Relaxed structures: LaGaO3/KSbO3 on LaGaO3(001)

Each layer is strained to the substrate's lattice, and an alloy is one ordered cell. In a superlattice, the layers' middles were held while the interfaces relaxed.

Bulk KSbO3, strained in its (001) plane, started from a⁻a⁻c⁺ tilts (KSbO3), relaxed in r2SCAN:
{"group": "Pnma", "cell": {"a": 5.509, "b": 7.982, "c": 5.509}, "sites": [["K", "4c", 0, 0.75, 0.5], ["O", "4c", 0, 0.75, 0.9998], ["O", "8d", 0.2375, 0.0001, 0.7375], ["Sb", "4a", 0, 0, 0]]}

Bulk KSbO3, strained in its (001) plane, started from a⁻a⁻c⁻ tilts (KSbO3), relaxed in r2SCAN:
{"group": "C2/c", "cell": {"a": 9.701, "b": 5.509, "c": 5.509, "beta": 124.59}, "sites": [["K", "4e", 0, 0.2499, 0.25], ["O", "4e", 0, 0.2507, 0.75], ["O", "8f", 0.2496, 0.0157, 0.7339], ["Sb", "4c", 0.25, 0.25, 0]]}

A superlattice of the two layers (13 Ga, 11 K, 13 La, 72 O and 11 Sb atoms), relaxed in r2SCAN:
120
Lattice="5.509 0 0 0 5.509 0 0 -0.004 47.2724" pbc="T T T"
Sb 5.493 0.019 0.075
Ga 2.763 2.774 0.114
O 0.081 0.004 2.021
K 2.767 0.024 1.987
O 2.681 2.769 2.024
K 5.495 2.777 1.988
Sb 0.004 0.008 4.031
O 1.453 1.298 4.037
O 4.216 1.46 3.966
Sb 2.748 2.763 3.976
O 1.289 4.063 4.041
O 4.057 4.226 3.97
K 2.755 0 5.988
O 5.486 0.005 6.011
O 2.776 2.757 5.989
K 5.507 2.755 5.988
O 4.045 1.289 7.989
O 1.291 1.462 7.983
Sb 2.755 2.753 7.986
O 4.218 4.044 7.989
O 1.464 4.217 7.983
Sb 0 5.508 7.986
K 0 2.753 9.982
O 2.75 2.753 9.982
O 0.004 5.507 9.982
K 2.755 5.507 9.982
O 1.464 1.289 11.982
O 4.218 1.462 11.976
Sb 2.755 2.752 11.979
O 1.291 4.043 11.982
O 4.045 4.216 11.976
Sb 0 5.507 11.979
K 0 2.752 13.975
O 2.759 2.752 13.975
K 2.754 5.506 13.975
O 5.505 5.506 13.975
O 1.321 1.427 15.948
O 1.429 4.18 15.947
O 4.08 1.324 15.987
Sb 2.749 2.75 15.959
O 4.18 4.077 15.992
Sb 0.001 5.505 15.959
K 2.75 0.003 17.922
K 5.506 2.761 17.926
O 2.691 2.739 17.959
O 0.056 5.499 17.958
O 4.31 1.538 19.879
Sb 2.764 2.736 19.947
O 3.899 4.343 19.931
Sb 5.495 5.491 19.948
O 1.218 3.959 20.042
O 1.598 1.132 20.11
O 2.877 2.756 21.888
O 5.325 5.479 21.894
K 0.021 2.708 22.099
La 2.778 5.455 22.22
O 1.477 1.266 23.815
O 1.464 4.156 23.818
Ga 2.747 2.709 23.953
Ga 0.042 5.466 23.953
O 4.117 1.301 24.118
O 4.127 4.121 24.139
La 5.506 2.661 25.825
O 0.312 0.028 25.899
O 2.438 2.754 25.897
La 2.755 5.425 25.881
O 4.323 3.936 27.543
O 3.971 1.199 27.569
Ga 5.501 -0.002 27.82
Ga 2.774 2.752 27.82
O 1.218 1.539 28.079
O 1.558 4.3 28.075
La 0.033 2.875 29.739
La 2.726 0.124 29.754
O 3.128 2.704 29.763
O 5.14 5.447 29.76
O 1.244 1.51 31.409
O 1.511 4.264 31.409
Ga 2.755 2.751 31.696
Ga 0 5.505 31.696
O 3.998 1.237 31.984
O 4.265 3.991 31.984
O 0.379 0.045 33.643
La 5.478 2.633 33.643
O 2.375 2.8 33.643
La 2.785 5.387 33.643
O 3.998 1.237 35.303
O 4.265 3.991 35.303
Ga 2.755 2.751 35.59
Ga 0 5.505 35.59
O 1.244 1.51 35.878
O 1.511 4.264 35.878
La 2.724 0.114 37.537
O 3.134 2.701 37.537
La 0.031 2.868 37.537
O 5.13 5.456 37.537
O 1.248 1.506 39.207
O 1.507 4.258 39.204
Ga 2.761 2.748 39.475
Ga 5.503 5.503 39.468
O 4.003 1.241 39.766
O 4.26 3.995 39.765
O 0.35 0.037 41.406
La 5.487 2.625 41.418
O 2.41 2.8 41.426
La 2.779 5.376 41.417
O 3.945 1.17 43.154
O 4.326 3.937 43.163
Ga 0.026 5.493 43.33
Ga 2.725 2.74 43.378
O 1.162 1.57 43.571
O 1.574 4.334 43.581
O 5.285 -0.001 45.311
La 2.763 0.052 45.303
O 2.985 2.715 45.308
La 5.46 2.788 45.302
O 1.422 1.333 47.021
O 1.313 4.098 47.01
O 4.214 1.47 47.225
O 4.047 4.227 47.208
